Relaxed structures from a DFT study of these cases:
- N on O's site near the interface of amorphous SiO2 on amorphous InGaZnO4 (model 2)
- N on O's site with added H near the interface of amorphous SiO2 on amorphous InGaZnO4 (model 2)

They can include metastable forms and reference structures, such as a clean host or a free molecule. Learned potentials proposed many of the starting structures, and made any amorphous part.

A periodic cell (Ga20HIn20NO149Si35Zn20, charge +1, net moment 1 μB), relaxed in HSE06:
246
Lattice="11 0 0 0 11 0 0 0 26.7144" pbc="T T T"
In 0.006 9.055 0.042
O 6.979 1.447 0.138
In 8.389 5.746 0.069
O 3.537 9.07 0.121
Zn 9.03 1.169 0.211
O 7.244 3.938 0.531
Zn 10.742 3.526 0.583
O 6.745 6.905 0.731
Zn 5.886 0.137 0.908
O 6.809 9.467 0.9
O 9.757 10.562 0.977
Ga 2.558 10.53 1.094
Zn 2.69 7.582 1.209
O 9.775 7.849 1.286
Zn 2.373 2.553 1.707
O 3.991 6.27 1.681
O 4.245 0.045 1.782
O 9.55 2.425 1.776
O 1.472 9.18 1.805
O 1.032 4.077 1.991
O 9.094 5.339 2.062
O 1.648 0.853 2.155
In 8.517 9.234 2.23
Zn 10.743 6.578 2.309
Zn 10.581 0.73 2.418
In 7.91 3.449 2.57
In 5.754 6.668 2.57
O 1.517 6.839 2.95
O 3.531 3.333 2.969
In 2.867 5.253 3.137
O 6.629 2.025 3.359
O 7.492 7.658 3.425
Ga 4.578 10.285 3.454
O 8.941 10.797 3.529
O 6.78 5.086 3.62
Ga 1.669 8.607 3.625
In 0.052 3.583 3.73
O 3.567 8.771 3.704
Ga 8.516 6.003 3.788
O 6.367 10.206 3.786
Zn 4.835 2.393 3.995
O 0.152 1.634 4.22
Zn 1.913 0.819 4.262
Ga 7.389 0.677 4.383
O 9.169 4.076 4.374
O 4.461 6.258 4.388
O 10.089 6.758 4.372
O 3.867 0.63 4.5
O 0.933 10.005 4.626
O 1.552 4.61 5.026
Zn 10.088 0.101 5.134
Zn 6.929 8.703 5.099
Ga 5.756 5.159 5.3
Ga 3.759 7.715 5.426
O 1.835 7.805 5.531
O 8.619 1.355 5.627
O 4.597 3.65 5.571
In 0.349 6.304 5.949
O 5.043 9.012 5.973
Ga 2.786 3.57 6.051
O 6.695 6.769 6.065
O 2.299 1.795 6.248
O 8.318 9.596 6.157
O 6.152 0.98 6.254
In 9.017 3.244 6.383
O 7.068 4.254 6.394
In 4.327 0.043 6.5
Ga 1.109 9.497 6.474
O 10.98 10.985 6.911
O 9.585 5.331 6.998
O 4.062 6.642 6.994
Zn 6.14 2.721 7.234
Ga 7.786 5.852 7.244
Zn 7.83 0.375 7.264
O 2.706 9.898 7.28
Ga 0.837 1.52 7.399
O 10.822 3.047 7.479
Zn 5.609 7.751 7.471
O 10.917 8.403 7.556
Ga 9.09 8.876 7.621
O 2.854 4.011 7.83
O 1.242 6.15 7.933
O 8.009 2.229 8.127
Ga 3.049 5.811 8.228
O 8.302 7.392 8.335
Zn 10.922 4.721 8.477
O 4.404 0.63 8.601
Zn 3.277 2.411 8.846
O 8.316 10.094 8.851
O 5.434 3.1 8.999
O 7.031 5.422 8.959
O 5.39 8.735 9.039
O 1.592 1.361 9.079
Ga 0.63 7.659 9.202
In 3.546 9.726 9.174
O 2.46 7.874 9.716
Ga 8.524 2.578 9.831
O 4.052 5.742 9.809
Ga 8.598 6.094 9.789
O 10.505 6.297 9.821
Ga 5.606 4.701 9.87
O 9.919 1.438 10.188
Zn 9.677 10.545 10.178
O 9.115 4.266 10.303
In 6.966 8.979 10.297
In 5.321 1.419 10.356
Ga 0.645 1.949 10.515
O 10.998 9.08 10.486
O 3.669 2.623 10.805
O 1.027 3.736 10.863
Ga 3.597 7.097 11.145
O 7.971 7.194 11.142
O 3.288 10.511 11.066
O 7.285 2.036 11.154
O 5.923 10.634 11.3
Zn 10.582 4.903 11.463
Ga 2.735 3.914 11.623
O 5.981 4.78 11.691
O 8.502 9.802 11.672
O 5.27 7.848 11.806
In 1.442 9.958 11.768
O 0.84 0.999 12.069
O 2.967 5.672 12.252
In 9.606 8.13 12.322
O 2.718 8.28 12.476
In 7.392 0.352 12.608
Zn 6.962 3.402 12.623
N 10.803 6.406 12.605
In 6.691 6.444 12.713
In 4.39 9.657 12.661
Zn 1.466 7.017 13.303
O 2.742 3.367 13.387
O 0.25 9.13 13.418
O 6.174 1.93 13.611
O 8.139 4.614 13.615
H 9.702 2.095 13.803
O 8.136 7.537 13.841
In 1.411 1.793 13.862
O 2.273 10.709 13.921
O 8.887 0.681 13.954
O 10.187 2.951 13.966
O 5.581 10.547 14.102
In 3.505 5.05 14.266
O 5.298 6.218 14.381
Si 1.055 9.903 14.607
Si 5.554 1.023 14.806
Si 9.079 3.939 14.751
O 2.201 6.464 15.123
O 0.065 0.041 15.206
O 4.089 1.53 15.26
Si 9.438 10.945 15.269
Si 8.141 8.04 15.382
O 8.939 9.426 15.373
O 4.034 8.23 15.585
O 1.676 2.548 15.697
O 8.118 3.012 15.659
Si 5.299 7.228 15.685
O 9.885 4.906 15.782
O 6.584 8.156 15.8
O 1.464 8.89 15.777
O 6.47 1.065 16.147
Si 2.554 7.752 16.075
Si 3.168 2.462 16.199
O 3.92 3.997 16.187
O 8.81 7.101 16.483
O 9.028 0.706 16.616
Si 7.832 1.776 16.657
O 5.106 6.23 16.936
Si 9.422 5.75 17.105
Si 4.668 4.777 17.466
O 2.609 7.52 17.648
O 3.162 1.985 17.715
O 5.933 3.944 17.921
O 8.328 4.934 17.956
O 10.575 6.18 18.145
O 7.823 2.308 18.172
O 0.758 0.805 18.421
Si 7.393 3.796 18.605
O 3.637 4.885 18.669
Si 2.013 1.792 18.829
Si 2.592 7.941 19.213
O 9.874 9.798 19.241
O 1.397 3.211 19.28
O 3.006 9.478 19.455
Si 10.864 0.063 19.569
Si 10.863 6.571 19.704
O 1.129 7.56 19.748
O 2.89 1.098 19.997
O 3.639 7.071 20.058
O 7.379 3.902 20.2
Si 3.793 5.481 20.18
O 9.942 1.153 20.351
O 9.69 7.449 20.406
O 0.134 5.181 20.502
Si 2.566 10.613 20.536
Si 9.292 9.011 20.583
O 0.97 10.507 20.624
Si 1.255 4.019 20.675
O 5.253 5.263 20.744
O 7.704 9.072 20.939
O 2.652 4.757 21.049
Si 6.481 4.484 21.412
Si 9.399 0.606 21.785
O 0.974 2.896 21.796
O 9.824 9.996 21.814
O 7.78 0.558 21.873
O 3.202 10.48 21.982
Si 7.254 10.033 22.199
O 5.858 3.272 22.265
O 7.319 5.523 22.277
O 5.665 9.899 22.289
O 10.041 1.524 22.94
Si 4.42 10.618 23.007
Si 0.454 2.283 23.186
O 4.882 1.114 23.378
O 9.614 5.017 23.399
O 8.827 7.431 23.364
Si 8.262 5.915 23.523
Si 5.304 2.64 23.619
O 7.855 9.755 23.687
O 1.386 1.242 24.025
O 3.951 3.371 24.181
O 0.452 3.495 24.233
O 0.947 6.017 24.272
Si 8.881 8.696 24.37
O 3.929 9.918 24.362
Si 10.774 4.918 24.491
O 6.457 2.831 24.751
O 3.224 7.363 24.784
O 10.315 9.201 24.831
O 7.556 5.666 24.92
Si 2.066 6.392 25.376
Si 4.017 8.662 25.357
O 5.592 8.307 25.455
Si 1.218 1.287 25.649
Si 3.469 3.543 25.708
O 8.175 8.215 25.776
O 2.768 4.981 25.902
O 10.234 4.935 26.038
O 10.8 1.844 26.19
O 2.386 2.387 26.248
O 1.55 10.833 26.259
Si 6.365 2.905 26.369
Si 6.759 8.245 26.533
O 1.321 7.168 26.58
O 4.763 3.191 26.663

A periodic cell (Ga20HIn20NO149Si35Zn20), relaxed in HSE06:
246
Lattice="11 0 0 0 11 0 0 0 26.7144" pbc="T T T"
O 6.947 1.401 0.13
In 8.343 5.685 0.053
In 10.997 9.041 0.078
O 3.531 9.067 0.125
Zn 9.008 1.144 0.207
O 7.221 3.894 0.532
Zn 10.705 3.507 0.623
O 6.726 6.869 0.737
Zn 5.875 0.095 0.938
O 6.82 9.436 0.912
O 9.748 10.553 0.985
Ga 2.544 10.537 1.105
Zn 2.684 7.579 1.23
O 9.784 7.86 1.351
O 9.492 2.391 1.747
Zn 2.332 2.584 1.735
O 3.986 6.273 1.714
O 4.231 0.027 1.8
O 1.466 9.184 1.81
O 0.976 4.08 2.032
O 9.054 5.33 2.058
O 1.634 0.866 2.154
Zn 10.728 6.537 2.332
In 8.515 9.238 2.272
Zn 10.556 0.756 2.43
In 7.902 3.43 2.596
In 5.75 6.663 2.597
O 1.51 6.842 2.94
O 3.511 3.359 2.978
In 2.871 5.282 3.208
O 6.604 2.031 3.394
O 7.477 7.648 3.456
Ga 4.559 10.28 3.482
O 8.929 10.824 3.538
O 6.766 5.081 3.649
Ga 1.637 8.599 3.636
O 3.532 8.777 3.731
In 0.093 3.636 3.845
Ga 8.504 5.988 3.805
O 6.355 10.204 3.775
Zn 4.805 2.419 4.024
O 0.158 1.657 4.225
Zn 1.911 0.833 4.263
Ga 7.36 0.676 4.425
O 9.156 4.058 4.378
O 4.456 6.283 4.423
O 10.087 6.698 4.404
O 3.858 0.641 4.509
O 0.919 10.019 4.614
Zn 10.088 0.118 5.143
O 1.554 4.667 5.089
Zn 6.885 8.693 5.12
Ga 5.745 5.162 5.336
Ga 3.718 7.736 5.458
O 1.788 7.797 5.543
O 8.619 1.348 5.648
O 4.569 3.681 5.591
O 5.03 9.027 5.976
Ga 2.777 3.645 6.143
In 0.253 6.364 6.111
O 8.309 9.572 6.111
O 6.644 6.734 6.15
O 6.166 0.975 6.256
O 2.351 1.839 6.277
In 9.015 3.249 6.391
O 7.051 4.234 6.412
In 4.31 0.081 6.523
Ga 1.095 9.502 6.463
O 0.001 10.995 6.916
O 3.951 6.703 7.033
O 9.554 5.317 7.085
Zn 7.855 0.39 7.288
Zn 6.162 2.7 7.279
Ga 7.746 5.802 7.331
O 2.696 9.903 7.267
Ga 0.886 1.514 7.407
O 10.863 3.031 7.38
O 10.873 8.344 7.443
Zn 5.548 7.754 7.498
Ga 9.05 8.845 7.584
O 2.817 4.14 7.899
O 8.049 2.28 8.136
O 1.052 6.11 8.164
Ga 2.956 5.976 8.365
O 8.24 7.393 8.355
O 4.405 0.632 8.596
Zn 10.927 4.543 8.601
O 8.364 10.121 8.789
Zn 3.323 2.53 8.885
O 5.408 3.082 9.012
O 1.639 1.486 9.088
O 7.188 5.271 9.072
O 5.414 8.753 9.062
Ga 0.645 7.826 9.229
In 3.539 9.718 9.172
O 2.557 7.751 9.544
Ga 8.597 2.702 9.817
O 4.173 5.782 9.799
Ga 8.705 6.198 9.837
Ga 5.651 4.67 9.916
O 0.48 9.579 10.037
Zn 9.814 10.582 10.027
O 9.486 4.391 10.13
O 9.951 1.515 10.192
O 10.339 7.059 10.262
In 7.016 8.978 10.307
In 5.285 1.364 10.403
Ga 0.678 2.008 10.538
O 3.71 2.656 10.86
O 1.042 3.803 10.901
O 7.352 2.16 11.111
Ga 3.699 7.088 11.124
O 3.461 10.571 11.052
O 7.858 7.155 11.182
O 6.081 10.657 11.298
O 8.699 9.752 11.527
Ga 2.74 3.902 11.693
O 5.933 4.767 11.743
In 1.544 10.127 11.735
Zn 10.572 4.686 11.913
O 5.282 7.883 11.874
O 0.922 1.117 12.113
O 3.027 5.676 12.242
In 9.633 7.982 12.262
O 2.69 8.266 12.265
In 7.613 0.407 12.448
Zn 6.894 3.391 12.679
In 4.363 9.653 12.745
In 6.666 6.437 12.774
N 10.736 6.306 12.939
Zn 1.494 7.021 13.114
O 0.272 9.161 13.262
O 6.199 1.823 13.512
O 2.604 3.43 13.465
O 10.291 3.385 13.642
O 8.036 4.684 13.619
O 2.436 10.5 13.802
O 8.915 0.623 13.92
In 0.957 2.11 13.904
H 10.463 6.121 13.901
O 8.106 7.59 13.854
O 5.568 10.466 14.171
In 3.478 5.088 14.28
O 5.278 6.239 14.426
Si 1.121 9.876 14.47
Si 9.134 4.004 14.618
Si 5.604 0.967 14.761
O 0.155 0.072 15.036
O 2.182 6.494 15.08
O 4.161 1.542 15.232
Si 9.519 10.919 15.199
Si 8.138 8.076 15.393
O 9.036 9.403 15.411
O 8.299 2.957 15.52
O 4.015 8.245 15.622
O 1.65 2.464 15.744
O 9.857 4.965 15.746
Si 5.288 7.252 15.725
O 1.413 8.894 15.713
O 6.579 8.177 15.844
Si 2.509 7.768 16.037
O 6.573 1.078 16.067
Si 3.174 2.414 16.141
O 3.886 3.985 16.163
Si 7.952 1.767 16.547
O 8.777 7.124 16.509
O 9.154 0.699 16.558
O 5.083 6.228 16.962
Si 9.398 5.767 17.088
Si 4.663 4.745 17.429
O 2.526 7.519 17.617
O 3.189 1.947 17.674
O 5.941 3.9 17.835
O 8.311 4.945 17.946
O 7.902 2.32 18.061
O 10.56 6.17 18.138
O 0.774 0.778 18.412
Si 7.394 3.766 18.536
O 3.662 4.817 18.664
Si 2.044 1.763 18.79
Si 2.573 7.913 19.181
O 9.893 9.772 19.249
O 1.423 3.174 19.267
O 2.991 9.447 19.438
Si 10.878 0.047 19.561
Si 10.858 6.539 19.696
O 1.134 7.518 19.769
O 2.917 1.067 19.966
O 3.652 7.043 19.989
O 7.328 3.831 20.139
Si 3.802 5.456 20.152
O 9.945 1.129 20.344
O 9.697 7.423 20.417
O 0.127 5.137 20.479
Si 2.577 10.591 20.516
Si 9.31 8.988 20.589
O 0.981 10.507 20.629
Si 1.267 3.991 20.654
O 5.253 5.256 20.753
O 2.651 4.754 21.028
O 7.721 9.052 20.952
Si 6.481 4.441 21.375
Si 9.416 0.585 21.785
O 0.995 2.877 21.79
O 9.841 9.974 21.821
O 7.798 0.533 21.893
O 3.223 10.448 21.958
O 7.362 5.458 22.228
Si 7.275 10.007 22.217
O 5.854 3.25 22.258
O 5.685 9.878 22.307
O 10.057 1.514 22.931
Si 4.425 10.594 23.001
Si 0.47 2.271 23.182
O 4.867 1.097 23.364
O 9.625 4.985 23.402
O 8.815 7.39 23.364
Si 8.262 5.867 23.502
Si 5.293 2.621 23.612
O 7.872 9.72 23.704
O 1.389 1.227 24.03
O 3.942 3.353 24.18
O 0.471 3.484 24.23
O 0.939 6.005 24.294
Si 8.883 8.644 24.386
O 3.927 9.896 24.354
Si 10.776 4.896 24.504
O 6.442 2.798 24.75
O 3.221 7.351 24.797
O 7.533 5.611 24.888
O 10.316 9.14 24.855
Si 2.063 6.381 25.394
Si 4.015 8.652 25.366
O 5.591 8.3 25.469
Si 1.205 1.282 25.655
Si 3.457 3.526 25.709
O 8.172 8.15 25.786
O 2.774 4.971 25.907
O 10.214 4.905 26.044
O 10.783 1.836 26.185
O 2.365 2.386 26.252
O 1.542 10.829 26.265
Si 6.344 2.862 26.369
Si 6.758 8.214 26.55
O 1.321 7.153 26.598
O 4.747 3.161 26.661

A periodic cell (Ga20In20O150Si35Zn20), relaxed in r2SCAN:
245
Lattice="11 0 0 0 11 0 0 0 26.7144" pbc="T T T"
O 4.565 3.189 0
Zn 8.748 1.287 0.107
O 1.184 6.977 0.143
O 3.553 9.014 0.111
O 6.732 1.412 0.252
In 10.681 9.086 0.343
Zn 10.744 3.396 0.556
O 7.059 3.93 0.587
O 6.53 9.521 0.73
O 6.596 6.89 0.753
Ga 2.535 10.366 0.908
O 9.386 10.652 0.923
Zn 5.646 0.194 1.276
Zn 2.745 7.649 1.296
O 3.779 0.532 1.447
Zn 2.741 2.173 1.624
O 9.366 2.459 1.606
Zn 0.086 6.04 1.635
O 3.875 6.188 1.653
O 0.987 4.263 1.832
O 9.115 5.553 1.844
O 1.302 9.251 1.754
O 9.6 8.145 2.019
Zn 10.227 0.795 2.348
In 8.054 9.635 2.3
O 1.092 1.339 2.524
In 5.607 6.742 2.625
In 8.073 3.707 2.707
O 3.389 3.219 3.052
In 2.853 5.222 3.147
O 3.455 8.769 3.112
O 1.137 6.775 3.204
Ga 8.728 6.867 3.155
O 6.234 10.679 3.207
O 7.188 7.989 3.413
O 6.862 5.277 3.525
O 8.908 0.042 3.64
O 6.714 2.358 3.574
In 0.574 3.179 3.618
Ga 1.599 8.601 3.592
Ga 4.615 10.009 3.817
Zn 4.837 2.41 3.985
O 9.691 3.861 4.105
Zn 1.797 0.666 4.294
O 3.759 0.568 4.403
Ga 7.353 0.903 4.497
O 4.452 6.247 4.453
O 0.852 9.935 4.656
O 9.373 6.805 4.889
O 1.815 4.561 4.953
O 0.441 1.812 5.245
Ga 6.027 5.155 5.215
In 0.411 6.226 5.29
Zn 10.032 10.936 5.342
Zn 6.965 8.492 5.379
O 5.02 9.057 5.408
O 1.94 7.783 5.515
O 4.856 3.709 5.64
Ga 3.83 7.601 5.651
O 8.656 1.291 5.875
O 6.196 0.917 6.09
In 9.547 3.141 6.063
Ga 3.045 3.744 6.17
O 7.598 4.247 6.229
O 6.717 6.678 6.178
O 8.438 9.475 6.177
Ga 8.52 5.952 6.445
In 4.222 0.34 6.502
O 2.751 1.945 6.627
Ga 1.21 9.401 6.568
O 10.264 5.148 6.695
O 0.109 10.859 7.049
Zn 6.418 2.852 7.082
O 4.002 6.711 7.232
O 2.902 9.813 7.167
Zn 7.785 0.214 7.342
Ga 0.943 1.5 7.276
Ga 9.253 8.7 7.648
O 0.089 8.306 7.672
O 10.666 2.769 7.829
O 2.532 4.287 7.855
Zn 5.809 6.92 8.018
O 8.7 6.954 8.097
Zn 0.344 4.491 8.295
O 4.586 0.566 8.549
O 7.564 1.838 8.529
Ga 2.853 6.047 8.503
O 5.262 3.226 8.603
Zn 3.335 2.518 8.789
O 5.613 8.652 8.846
O 8.394 9.874 8.827
O 1.745 1.383 9.036
O 1.059 6.095 8.977
O 6.636 5.506 9.089
In 3.791 9.702 9.109
Ga 0.759 7.846 9.453
Ga 8.291 5.97 9.661
O 2.641 8.002 9.687
Ga 8.646 2.654 9.783
In 5.782 1.529 9.924
O 4.031 5.857 9.907
Ga 5.314 4.52 10.021
O 9.238 4.418 10.148
Zn 9.672 10.627 10.07
O 9.947 1.486 10.264
Ga 0.727 1.89 10.436
In 6.936 9.033 10.36
O 0.123 9.363 10.376
O 4.011 3.098 10.681
O 1.032 3.661 10.906
O 8.073 7.21 11.044
O 3.396 10.563 10.983
O 7.405 2.297 11.204
Ga 3.699 7.179 11.214
O 6.014 10.817 11.189
O 10.942 7.104 11.341
Ga 2.724 3.975 11.62
O 8.519 9.924 11.625
In 1.575 10.031 11.74
Zn 10.419 4.395 11.791
O 5.898 4.86 11.797
O 5.398 7.999 11.804
O 0.906 1.014 12.052
O 2.955 5.739 12.29
In 9.598 8.325 12.313
O 2.817 8.319 12.446
O 0.004 6.117 12.482
In 7.439 0.535 12.552
Zn 6.905 3.518 12.702
In 6.774 6.506 12.682
In 4.424 9.843 12.659
Zn 1.541 7.066 13.257
O 2.721 3.366 13.37
O 0.363 8.931 13.45
O 6.17 2.04 13.636
O 10.38 3.46 13.612
O 8.152 4.781 13.57
In 1.047 2.074 13.793
O 8.276 7.583 13.813
O 2.422 10.571 13.812
O 8.932 0.706 13.893
O 5.714 10.609 14.089
In 3.561 5.062 14.217
O 5.335 6.273 14.348
Si 1.181 9.873 14.546
Si 9.215 4.078 14.597
Si 5.626 1.076 14.812
O 0.165 0.067 15.001
O 2.229 6.504 15.102
Si 9.531 10.987 15.165
O 4.134 1.47 15.294
Si 8.22 8.098 15.36
O 9.036 9.469 15.362
O 8.349 3.018 15.47
O 1.636 2.509 15.668
Si 5.351 7.239 15.673
O 4.087 8.246 15.667
O 6.648 8.167 15.745
O 9.91 4.999 15.773
O 1.535 8.965 15.829
O 6.601 1.163 16.115
Si 3.144 2.422 16.124
O 3.917 3.967 16.128
Si 2.582 7.769 16.08
O 9.193 0.752 16.54
Si 8.012 1.847 16.526
O 8.865 7.192 16.508
O 5.174 6.19 16.904
Si 9.415 5.803 17.098
Si 4.682 4.736 17.399
O 3.112 1.972 17.661
O 2.582 7.472 17.655
O 5.925 3.869 17.881
O 8.255 5.037 17.929
O 8.003 2.404 18.039
O 10.555 6.171 18.187
O 0.704 0.764 18.41
Si 7.408 3.806 18.538
O 3.627 4.855 18.594
Si 1.97 1.767 18.771
O 1.339 3.183 19.229
Si 2.58 7.902 19.211
O 9.839 9.748 19.299
O 2.984 9.446 19.452
Si 10.826 0.033 19.576
Si 10.853 6.543 19.742
O 1.13 7.524 19.794
O 2.855 1.083 19.95
O 3.643 7.025 20.04
O 7.358 3.805 20.148
Si 3.777 5.426 20.11
O 9.887 1.112 20.364
O 0.108 5.139 20.531
O 9.698 7.412 20.493
Si 2.545 10.603 20.51
Si 1.232 3.971 20.637
O 0.948 10.496 20.632
O 5.229 5.163 20.679
Si 9.29 8.972 20.662
O 2.639 4.702 20.988
O 7.704 9.008 21.053
Si 6.475 4.43 21.356
Si 9.368 0.586 21.816
O 0.973 2.829 21.751
O 9.824 9.981 21.882
O 3.215 10.475 21.946
O 7.751 0.503 21.961
O 7.331 5.55 22.114
O 5.884 3.288 22.334
Si 7.251 9.973 22.308
O 5.661 9.835 22.404
O 9.989 1.558 22.939
Si 4.389 10.6 23.022
Si 0.431 2.275 23.157
O 4.843 1.103 23.374
O 9.513 4.918 23.372
Si 8.188 5.868 23.439
O 8.826 7.369 23.424
Si 5.251 2.635 23.654
O 7.865 9.692 23.799
O 1.32 1.196 23.998
O 3.861 3.339 24.18
O 0.48 3.528 24.167
O 0.73 6.08 24.4
O 3.832 9.877 24.353
Si 10.656 4.865 24.49
Si 8.85 8.592 24.486
O 7.346 5.596 24.759
O 6.335 2.801 24.851
O 2.974 7.37 24.888
O 10.276 9.042 25.041
O 5.495 8.136 25.348
Si 3.946 8.595 25.31
Si 1.877 6.346 25.503
Si 1.069 1.249 25.615
Si 3.314 3.499 25.693
O 2.615 4.933 25.878
O 8.096 8.073 25.868
O 10.064 4.817 26.014
O 10.622 1.809 26.057
O 2.231 2.34 26.216
O 1.344 10.822 26.306
Si 6.176 2.867 26.475
Si 6.604 8.207 26.518
In 8.117 5.601 26.639
